Relaxed structures from a DFT study of the reaction H* + H* → H2(g) (recombinative desorption) at neighbouring atoms of two dimers in one row (Si-H and Si-H) on otherwise clean Si(001)-2×1, with one C atom as the first atom's partner in its dimer

They can include metastable forms and reference structures, such as a clean host or a free molecule. Learned potentials proposed many of the starting structures, and made any amorphous part.

A slab (CH34Si111), relaxed in r2SCAN+rVV10 with the first 64 atoms held:
146
Lattice="15.3748 0 0 0 15.3748 0 0 0 22.5" pbc="T T F"
H 1.922 0.789 6
H 5.766 0.789 6
H 9.609 0.789 6
H 13.453 0.789 6
H 1.922 3.055 6
H 5.766 3.055 6
H 9.609 3.055 6
H 13.453 3.055 6
H 1.922 4.633 6
H 5.766 4.633 6
H 9.609 4.633 6
H 13.453 4.633 6
H 1.922 6.899 6
H 5.766 6.899 6
H 9.609 6.899 6
H 13.453 6.899 6
H 1.922 8.476 6
H 5.766 8.476 6
H 9.609 8.476 6
H 13.453 8.476 6
H 1.922 10.742 6
H 5.766 10.742 6
H 9.609 10.742 6
H 13.453 10.742 6
H 1.922 12.32 6
H 5.766 12.32 6
H 9.609 12.32 6
H 13.453 12.32 6
H 1.922 14.586 6
H 5.766 14.586 6
H 9.609 14.586 6
H 13.453 14.586 6
Si 1.922 1.922 6.968
Si 5.766 1.922 6.968
Si 9.609 1.922 6.968
Si 13.453 1.922 6.968
Si 1.922 5.766 6.968
Si 5.766 5.766 6.968
Si 9.609 5.766 6.968
Si 13.453 5.766 6.968
Si 1.922 9.609 6.968
Si 5.766 9.609 6.968
Si 9.609 9.609 6.968
Si 13.453 9.609 6.968
Si 1.922 13.453 6.968
Si 5.766 13.453 6.968
Si 9.609 13.453 6.968
Si 13.453 13.453 6.968
Si 0 1.922 8.327
Si 3.844 1.922 8.327
Si 7.687 1.922 8.327
Si 11.531 1.922 8.327
Si 0 5.766 8.327
Si 3.844 5.766 8.327
Si 7.687 5.766 8.327
Si 11.531 5.766 8.327
Si 0 9.609 8.327
Si 3.844 9.609 8.327
Si 7.687 9.609 8.327
Si 11.531 9.609 8.327
Si 0 13.453 8.327
Si 3.844 13.453 8.327
Si 7.687 13.453 8.327
Si 11.531 13.453 8.327
Si 3.865 0 9.687
Si 11.546 0 9.686
Si 15.314 0.001 9.679
Si 3.905 3.844 9.685
Si 7.664 3.84 9.681
Si 11.59 3.842 9.684
Si 15.342 3.848 9.699
Si 3.866 7.686 9.683
Si 7.644 7.701 9.686
Si 11.562 7.692 9.678
Si 15.335 7.685 9.664
Si 3.905 11.528 9.685
Si 7.653 11.531 9.677
Si 11.589 11.529 9.682
Si 15.345 11.522 9.695
Si 7.632 15.373 9.688
Si 1.893 -0.001 10.938
Si 1.948 3.844 10.941
Si 9.63 3.83 10.933
Si 1.9 7.682 10.941
Si 9.608 7.742 10.946
Si 1.947 11.528 10.941
Si 9.624 11.579 10.919
Si 9.587 0.016 10.958
Si 13.425 0.002 11.134
Si 5.794 3.844 11.147
Si 5.747 7.684 11.13
Si 13.461 7.665 11.103
Si 5.743 15.37 11.147
Si 13.457 3.859 11.17
Si 5.788 11.52 11.152
Si 13.458 11.495 11.163
Si 9.618 5.772 12.193
Si 1.922 1.92 12.266
Si 9.606 1.933 12.296
Si 1.92 5.763 12.273
Si 1.925 9.605 12.267
Si 9.578 9.701 12.259
Si 1.92 13.452 12.265
Si 9.56 13.467 12.265
Si 5.774 5.777 12.547
Si 13.472 13.441 12.524
Si 5.769 1.92 12.556
Si 13.448 1.918 12.556
Si 13.417 5.803 12.573
Si 13.457 9.534 12.555
Si 5.772 9.581 12.556
Si 5.768 13.446 12.557
Si 7.834 5.829 13.747
Si 11.436 13.329 13.738
Si 0.106 1.81 13.8
Si 7.791 1.806 13.824
Si 3.736 2.025 13.803
Si 11.428 2.047 13.821
Si 3.744 5.655 13.803
Si 0.094 5.876 13.802
Si 11.333 5.974 13.769
Si 11.425 9.227 13.801
Si 0.112 9.473 13.809
Si 7.812 9.568 13.789
Si 3.739 9.705 13.801
Si 3.735 13.342 13.8
Si 7.798 13.495 13.809
Si 0.108 13.555 13.801
C 10.735 7.644 14.347
Si 0.982 3.845 14.531
Si 8.694 3.831 14.53
Si 2.856 7.678 14.542
Si 0.977 11.515 14.53
Si 2.851 15.37 14.538
Si 10.499 15.353 14.536
Si 10.722 11.297 14.725
Si 8.902 7.687 14.802
Si 8.349 11.514 14.964
Si 10.901 3.987 15.126
Si 3.201 11.524 15.249
Si 8.29 15.336 15.235
Si 3.207 3.841 15.257
Si 0.637 7.671 15.276
Si 0.625 15.371 15.262
H 8.673 7.653 16.273
H 7.959 11.518 16.403

A slab (CH34Si111), relaxed in r2SCAN+rVV10 with the first 64 atoms held:
146
Lattice="15.3748 0 0 0 15.3748 0 0 0 22.5" pbc="T T F"
H 1.922 0.789 6
H 5.766 0.789 6
H 9.609 0.789 6
H 13.453 0.789 6
H 1.922 3.055 6
H 5.766 3.055 6
H 9.609 3.055 6
H 13.453 3.055 6
H 1.922 4.633 6
H 5.766 4.633 6
H 9.609 4.633 6
H 13.453 4.633 6
H 1.922 6.899 6
H 5.766 6.899 6
H 9.609 6.899 6
H 13.453 6.899 6
H 1.922 8.476 6
H 5.766 8.476 6
H 9.609 8.476 6
H 13.453 8.476 6
H 1.922 10.742 6
H 5.766 10.742 6
H 9.609 10.742 6
H 13.453 10.742 6
H 1.922 12.32 6
H 5.766 12.32 6
H 9.609 12.32 6
H 13.453 12.32 6
H 1.922 14.586 6
H 5.766 14.586 6
H 9.609 14.586 6
H 13.453 14.586 6
Si 1.922 1.922 6.968
Si 5.766 1.922 6.968
Si 9.609 1.922 6.968
Si 13.453 1.922 6.968
Si 1.922 5.766 6.968
Si 5.766 5.766 6.968
Si 9.609 5.766 6.968
Si 13.453 5.766 6.968
Si 1.922 9.609 6.968
Si 5.766 9.609 6.968
Si 9.609 9.609 6.968
Si 13.453 9.609 6.968
Si 1.922 13.453 6.968
Si 5.766 13.453 6.968
Si 9.609 13.453 6.968
Si 13.453 13.453 6.968
Si 0 1.922 8.327
Si 3.844 1.922 8.327
Si 7.687 1.922 8.327
Si 11.531 1.922 8.327
Si 0 5.766 8.327
Si 3.844 5.766 8.327
Si 7.687 5.766 8.327
Si 11.531 5.766 8.327
Si 0 9.609 8.327
Si 3.844 9.609 8.327
Si 7.687 9.609 8.327
Si 11.531 9.609 8.327
Si 0 13.453 8.327
Si 3.844 13.453 8.327
Si 7.687 13.453 8.327
Si 11.531 13.453 8.327
Si 3.867 0 9.688
Si 7.636 -0.002 9.693
Si 11.546 0 9.688
Si 15.313 0.001 9.682
Si 3.906 3.844 9.684
Si 7.666 3.843 9.684
Si 11.593 3.843 9.683
Si 15.343 3.849 9.697
Si 3.86 7.687 9.683
Si 7.625 7.692 9.671
Si 11.557 7.688 9.675
Si 15.329 7.687 9.665
Si 3.907 11.529 9.685
Si 7.661 11.531 9.682
Si 11.593 11.531 9.68
Si 15.347 11.524 9.696
Si 1.894 0 10.939
Si 1.948 3.845 10.94
Si 9.637 3.825 10.936
Si 1.894 7.686 10.941
Si 9.583 7.709 10.914
Si 1.95 11.529 10.941
Si 9.635 11.561 10.925
Si 9.592 15.373 10.967
Si 13.424 0.004 11.141
Si 5.794 3.845 11.147
Si 5.741 7.689 11.13
Si 13.454 7.679 11.105
Si 13.46 3.865 11.169
Si 5.793 11.524 11.152
Si 13.46 11.505 11.162
Si 5.746 15.37 11.15
Si 9.608 5.769 12.2
Si 9.585 9.643 12.217
Si 1.923 1.922 12.265
Si 9.612 1.925 12.294
Si 1.918 5.765 12.27
Si 1.922 9.607 12.27
Si 9.582 13.447 12.283
Si 1.923 13.453 12.266
Si 5.763 5.781 12.543
Si 13.462 13.446 12.537
Si 5.769 1.923 12.558
Si 13.449 1.928 12.558
Si 13.425 5.814 12.569
Si 5.777 9.587 12.556
Si 13.441 9.55 12.557
Si 5.778 13.448 12.563
Si 7.819 5.83 13.75
Si 0.107 1.815 13.8
Si 7.793 1.813 13.824
Si 3.736 2.029 13.804
Si 11.431 2.074 13.826
Si 3.737 5.659 13.803
Si 0.097 5.882 13.803
Si 11.346 5.995 13.773
Si 11.377 9.314 13.762
Si 0.103 9.482 13.806
Si 7.834 9.585 13.768
Si 3.742 9.71 13.802
Si 3.74 13.345 13.801
Si 11.436 13.341 13.777
Si 7.811 13.49 13.816
Si 0.108 13.556 13.8
C 10.726 7.673 14.322
Si 0.984 3.85 14.531
Si 8.69 3.84 14.534
Si 2.853 7.686 14.539
Si 0.978 11.519 14.532
Si 2.854 15.372 14.538
Si 10.52 0.01 14.552
Si 8.878 7.695 14.792
Si 10.769 11.348 14.9
Si 8.378 11.515 14.98
Si 10.905 4.017 15.144
Si 8.307 15.345 15.225
Si 3.208 3.845 15.261
Si 0.635 7.681 15.274
Si 3.204 11.527 15.251
Si 0.627 15.373 15.258
H 8.698 7.665 16.27
H 7.881 11.487 16.386

A slab (CH34Si111), relaxed in r2SCAN+rVV10 with the first 64 atoms held:
146
Lattice="15.3748 0 0 0 15.3748 0 0 0 25" pbc="T T F"
H 1.922 0.789 6
H 5.766 0.789 6
H 9.609 0.789 6
H 13.453 0.789 6
H 1.922 3.055 6
H 5.766 3.055 6
H 9.609 3.055 6
H 13.453 3.055 6
H 1.922 4.633 6
H 5.766 4.633 6
H 9.609 4.633 6
H 13.453 4.633 6
H 1.922 6.899 6
H 5.766 6.899 6
H 9.609 6.899 6
H 13.453 6.899 6
H 1.922 8.476 6
H 5.766 8.476 6
H 9.609 8.476 6
H 13.453 8.476 6
H 1.922 10.742 6
H 5.766 10.742 6
H 9.609 10.742 6
H 13.453 10.742 6
H 1.922 12.32 6
H 5.766 12.32 6
H 9.609 12.32 6
H 13.453 12.32 6
H 1.922 14.586 6
H 5.766 14.586 6
H 9.609 14.586 6
H 13.453 14.586 6
Si 1.922 1.922 6.968
Si 5.766 1.922 6.968
Si 9.609 1.922 6.968
Si 13.453 1.922 6.968
Si 1.922 5.766 6.968
Si 5.766 5.766 6.968
Si 9.609 5.766 6.968
Si 13.453 5.766 6.968
Si 1.922 9.609 6.968
Si 5.766 9.609 6.968
Si 9.609 9.609 6.968
Si 13.453 9.609 6.968
Si 1.922 13.453 6.968
Si 5.766 13.453 6.968
Si 9.609 13.453 6.968
Si 13.453 13.453 6.968
Si 0 1.922 8.327
Si 3.844 1.922 8.327
Si 7.687 1.922 8.327
Si 11.531 1.922 8.327
Si 0 5.766 8.327
Si 3.844 5.766 8.327
Si 7.687 5.766 8.327
Si 11.531 5.766 8.327
Si 0 9.609 8.327
Si 3.844 9.609 8.327
Si 7.687 9.609 8.327
Si 11.531 9.609 8.327
Si 0 13.453 8.327
Si 3.844 13.453 8.327
Si 7.687 13.453 8.327
Si 11.531 13.453 8.327
Si 3.866 0 9.687
Si 11.546 0 9.685
Si 15.314 0.001 9.679
Si 3.906 3.844 9.685
Si 7.663 3.84 9.681
Si 11.589 3.842 9.684
Si 15.342 3.848 9.698
Si 3.867 7.686 9.682
Si 7.644 7.701 9.686
Si 11.562 7.693 9.678
Si 15.335 7.685 9.664
Si 3.905 11.529 9.685
Si 7.652 11.531 9.677
Si 11.589 11.529 9.682
Si 15.345 11.522 9.695
Si 7.632 15.373 9.688
Si 1.893 -0.001 10.938
Si 1.948 3.845 10.94
Si 9.63 3.83 10.933
Si 1.9 7.683 10.941
Si 9.608 7.743 10.947
Si 1.947 11.527 10.941
Si 9.623 11.58 10.918
Si 9.587 0.017 10.957
Si 13.425 0.001 11.134
Si 5.794 3.844 11.147
Si 5.747 7.683 11.13
Si 13.461 7.664 11.103
Si 5.743 15.369 11.148
Si 13.457 3.859 11.169
Si 5.788 11.519 11.152
Si 13.458 11.494 11.162
Si 9.617 5.772 12.192
Si 1.92 1.921 12.264
Si 9.605 1.933 12.296
Si 1.92 5.764 12.272
Si 1.925 9.605 12.266
Si 9.577 9.703 12.261
Si 1.919 13.451 12.264
Si 9.56 13.467 12.265
Si 5.773 5.776 12.547
Si 13.471 13.44 12.523
Si 5.77 1.919 12.558
Si 13.446 1.918 12.555
Si 13.417 5.802 12.573
Si 13.458 9.532 12.554
Si 5.772 9.58 12.555
Si 5.769 13.446 12.558
Si 7.834 5.828 13.747
Si 11.435 13.328 13.736
Si 0.104 1.811 13.799
Si 7.792 1.805 13.826
Si 3.735 2.025 13.801
Si 11.427 2.046 13.821
Si 3.744 5.655 13.803
Si 0.094 5.876 13.802
Si 11.332 5.971 13.769
Si 11.428 9.224 13.801
Si 0.113 9.473 13.808
Si 7.811 9.568 13.789
Si 3.74 9.704 13.8
Si 3.734 13.342 13.799
Si 7.799 13.495 13.81
Si 0.106 13.554 13.801
C 10.734 7.643 14.345
Si 0.981 3.845 14.531
Si 8.696 3.83 14.531
Si 2.858 7.678 14.543
Si 0.977 11.516 14.53
Si 2.849 15.37 14.534
Si 10.501 15.352 14.538
Si 10.721 11.293 14.72
Si 8.9 7.686 14.8
Si 8.348 11.513 14.962
Si 10.903 3.987 15.131
Si 3.201 11.523 15.248
Si 8.293 15.335 15.241
Si 3.207 3.84 15.256
Si 0.638 7.672 15.275
Si 0.624 15.371 15.26
H 8.675 7.652 16.272
H 7.961 11.517 16.402

A slab (CH34Si111), relaxed in r2SCAN+rVV10 with the first 64 atoms held:
146
Lattice="15.3748 0 0 0 15.3748 0 0 0 25" pbc="T T F"
H 1.922 0.789 6
H 5.766 0.789 6
H 9.609 0.789 6
H 13.453 0.789 6
H 1.922 3.055 6
H 5.766 3.055 6
H 9.609 3.055 6
H 13.453 3.055 6
H 1.922 4.633 6
H 5.766 4.633 6
H 9.609 4.633 6
H 13.453 4.633 6
H 1.922 6.899 6
H 5.766 6.899 6
H 9.609 6.899 6
H 13.453 6.899 6
H 1.922 8.476 6
H 5.766 8.476 6
H 9.609 8.476 6
H 13.453 8.476 6
H 1.922 10.742 6
H 5.766 10.742 6
H 9.609 10.742 6
H 13.453 10.742 6
H 1.922 12.32 6
H 5.766 12.32 6
H 9.609 12.32 6
H 13.453 12.32 6
H 1.922 14.586 6
H 5.766 14.586 6
H 9.609 14.586 6
H 13.453 14.586 6
Si 1.922 1.922 6.968
Si 5.766 1.922 6.968
Si 9.609 1.922 6.968
Si 13.453 1.922 6.968
Si 1.922 5.766 6.968
Si 5.766 5.766 6.968
Si 9.609 5.766 6.968
Si 13.453 5.766 6.968
Si 1.922 9.609 6.968
Si 5.766 9.609 6.968
Si 9.609 9.609 6.968
Si 13.453 9.609 6.968
Si 1.922 13.453 6.968
Si 5.766 13.453 6.968
Si 9.609 13.453 6.968
Si 13.453 13.453 6.968
Si 0 1.922 8.327
Si 3.844 1.922 8.327
Si 7.687 1.922 8.327
Si 11.531 1.922 8.327
Si 0 5.766 8.327
Si 3.844 5.766 8.327
Si 7.687 5.766 8.327
Si 11.531 5.766 8.327
Si 0 9.609 8.327
Si 3.844 9.609 8.327
Si 7.687 9.609 8.327
Si 11.531 9.609 8.327
Si 0 13.453 8.327
Si 3.844 13.453 8.327
Si 7.687 13.453 8.327
Si 11.531 13.453 8.327
Si 3.868 0 9.688
Si 7.636 -0.001 9.693
Si 11.546 0 9.688
Si 15.312 0.001 9.681
Si 3.905 3.844 9.684
Si 7.666 3.842 9.684
Si 11.592 3.843 9.683
Si 15.343 3.849 9.697
Si 3.86 7.687 9.683
Si 7.624 7.692 9.671
Si 11.556 7.689 9.675
Si 15.329 7.686 9.665
Si 3.909 11.529 9.685
Si 7.662 11.531 9.683
Si 11.593 11.531 9.68
Si 15.347 11.524 9.696
Si 1.893 0 10.937
Si 1.948 3.845 10.94
Si 9.636 3.825 10.936
Si 1.894 7.687 10.942
Si 9.582 7.711 10.914
Si 1.95 11.529 10.94
Si 9.636 11.561 10.928
Si 9.591 15.373 10.968
Si 13.424 0.004 11.14
Si 5.794 3.845 11.147
Si 5.741 7.69 11.13
Si 13.454 7.679 11.105
Si 13.459 3.865 11.169
Si 5.793 11.524 11.153
Si 13.46 11.505 11.162
Si 5.746 15.369 11.151
Si 9.607 5.77 12.198
Si 9.585 9.644 12.219
Si 1.919 1.921 12.264
Si 9.612 1.925 12.294
Si 1.918 5.765 12.27
Si 1.923 9.609 12.269
Si 9.584 13.448 12.285
Si 1.922 13.453 12.265
Si 5.763 5.781 12.543
Si 13.462 13.446 12.537
Si 5.769 1.922 12.559
Si 13.449 1.927 12.556
Si 13.424 5.814 12.568
Si 5.779 9.588 12.557
Si 13.441 9.55 12.556
Si 5.779 13.448 12.565
Si 7.819 5.831 13.75
Si 0.106 1.813 13.801
Si 7.794 1.811 13.825
Si 3.733 2.029 13.801
Si 11.432 2.072 13.825
Si 3.737 5.66 13.803
Si 0.096 5.881 13.803
Si 11.345 5.997 13.771
Si 11.378 9.317 13.764
Si 0.103 9.486 13.804
Si 7.835 9.586 13.772
Si 3.743 9.712 13.801
Si 3.738 13.344 13.799
Si 11.437 13.335 13.778
Si 7.812 13.488 13.818
Si 0.108 13.559 13.8
C 10.727 7.674 14.322
Si 0.98 3.849 14.533
Si 8.691 3.84 14.532
Si 2.855 7.687 14.54
Si 0.98 11.522 14.53
Si 2.85 15.372 14.534
Si 10.529 0.006 14.555
Si 8.88 7.695 14.793
Si 10.776 11.347 14.916
Si 8.384 11.515 14.983
Si 10.905 4.016 15.14
Si 8.315 15.344 15.223
Si 3.206 3.844 15.256
Si 0.636 7.683 15.268
Si 3.204 11.529 15.252
Si 0.625 15.373 15.263
H 8.701 7.662 16.271
H 7.888 11.488 16.389

A slab (CH32Si111), relaxed in r2SCAN+rVV10 with the first 64 atoms held:
144
Lattice="15.3748 0 0 0 15.3748 0 0 0 25" pbc="T T F"
H 1.922 0.789 6
H 5.766 0.789 6
H 9.609 0.789 6
H 13.453 0.789 6
H 1.922 3.055 6
H 5.766 3.055 6
H 9.609 3.055 6
H 13.453 3.055 6
H 1.922 4.633 6
H 5.766 4.633 6
H 9.609 4.633 6
H 13.453 4.633 6
H 1.922 6.899 6
H 5.766 6.899 6
H 9.609 6.899 6
H 13.453 6.899 6
H 1.922 8.476 6
H 5.766 8.476 6
H 9.609 8.476 6
H 13.453 8.476 6
H 1.922 10.742 6
H 5.766 10.742 6
H 9.609 10.742 6
H 13.453 10.742 6
H 1.922 12.32 6
H 5.766 12.32 6
H 9.609 12.32 6
H 13.453 12.32 6
H 1.922 14.586 6
H 5.766 14.586 6
H 9.609 14.586 6
H 13.453 14.586 6
Si 1.922 1.922 6.968
Si 5.766 1.922 6.968
Si 9.609 1.922 6.968
Si 13.453 1.922 6.968
Si 1.922 5.766 6.968
Si 5.766 5.766 6.968
Si 9.609 5.766 6.968
Si 13.453 5.766 6.968
Si 1.922 9.609 6.968
Si 5.766 9.609 6.968
Si 9.609 9.609 6.968
Si 13.453 9.609 6.968
Si 1.922 13.453 6.968
Si 5.766 13.453 6.968
Si 9.609 13.453 6.968
Si 13.453 13.453 6.968
Si 0 1.922 8.327
Si 3.844 1.922 8.327
Si 7.687 1.922 8.327
Si 11.531 1.922 8.327
Si 0 5.766 8.327
Si 3.844 5.766 8.327
Si 7.687 5.766 8.327
Si 11.531 5.766 8.327
Si 0 9.609 8.327
Si 3.844 9.609 8.327
Si 7.687 9.609 8.327
Si 11.531 9.609 8.327
Si 0 13.453 8.327
Si 3.844 13.453 8.327
Si 7.687 13.453 8.327
Si 11.531 13.453 8.327
Si 3.872 -0.001 9.693
Si 7.637 0 9.695
Si 11.546 0.003 9.688
Si 15.315 0.002 9.681
Si 3.899 3.843 9.682
Si 7.662 3.837 9.678
Si 11.596 3.84 9.679
Si 15.34 3.849 9.699
Si 3.872 7.69 9.69
Si 7.642 7.693 9.676
Si 11.568 7.687 9.667
Si 15.332 7.687 9.67
Si 3.901 11.529 9.686
Si 7.645 11.535 9.673
Si 11.582 11.53 9.684
Si 15.34 11.523 9.7
Si 1.896 0.001 10.939
Si 1.945 3.846 10.942
Si 9.635 3.798 10.917
Si 1.901 7.687 10.943
Si 9.608 7.704 10.914
Si 1.945 11.53 10.944
Si 9.609 11.582 10.913
Si 9.592 0.008 10.97
Si 13.425 0.007 11.137
Si 5.789 3.837 11.139
Si 5.761 7.698 11.143
Si 13.453 7.675 11.113
Si 13.457 3.866 11.174
Si 5.785 11.532 11.154
Si 13.447 11.503 11.169
Si 5.752 15.365 11.162
Si 9.648 5.74 12.168
Si 9.598 9.66 12.207
Si 1.92 1.922 12.266
Si 9.618 1.925 12.311
Si 1.917 5.765 12.272
Si 1.923 9.608 12.273
Si 1.922 13.455 12.268
Si 9.563 13.459 12.278
Si 5.753 5.77 12.532
Si 13.462 13.451 12.533
Si 5.768 1.924 12.563
Si 13.447 1.926 12.561
Si 13.411 5.811 12.583
Si 13.432 9.549 12.57
Si 5.788 9.604 12.572
Si 5.79 13.443 12.583
Si 7.828 5.744 13.699
Si 0.106 1.814 13.802
Si 7.787 1.802 13.843
Si 3.732 2.028 13.805
Si 11.441 2.088 13.849
Si 3.735 5.656 13.806
Si 0.094 5.881 13.805
Si 11.321 5.953 13.782
Si 11.365 9.302 13.781
Si 0.103 9.482 13.809
Si 3.743 9.717 13.807
Si 7.846 9.726 13.809
Si 3.74 13.342 13.803
Si 7.826 13.434 13.846
Si 11.43 13.4 13.768
Si 0.105 13.56 13.8
C 10.682 7.652 14.314
Si 8.887 7.708 14.393
Si 10.489 0.046 14.548
Si 0.977 3.849 14.536
Si 8.767 3.791 14.533
Si 2.86 7.689 14.541
Si 0.972 11.522 14.532
Si 2.849 15.369 14.536
Si 10.488 11.368 14.567
Si 10.96 4.009 15.202
Si 8.284 11.548 15.237
Si 8.284 15.326 15.227
Si 0.624 -0.001 15.264
Si 3.202 3.842 15.261
Si 0.641 7.68 15.274
Si 3.196 11.531 15.257
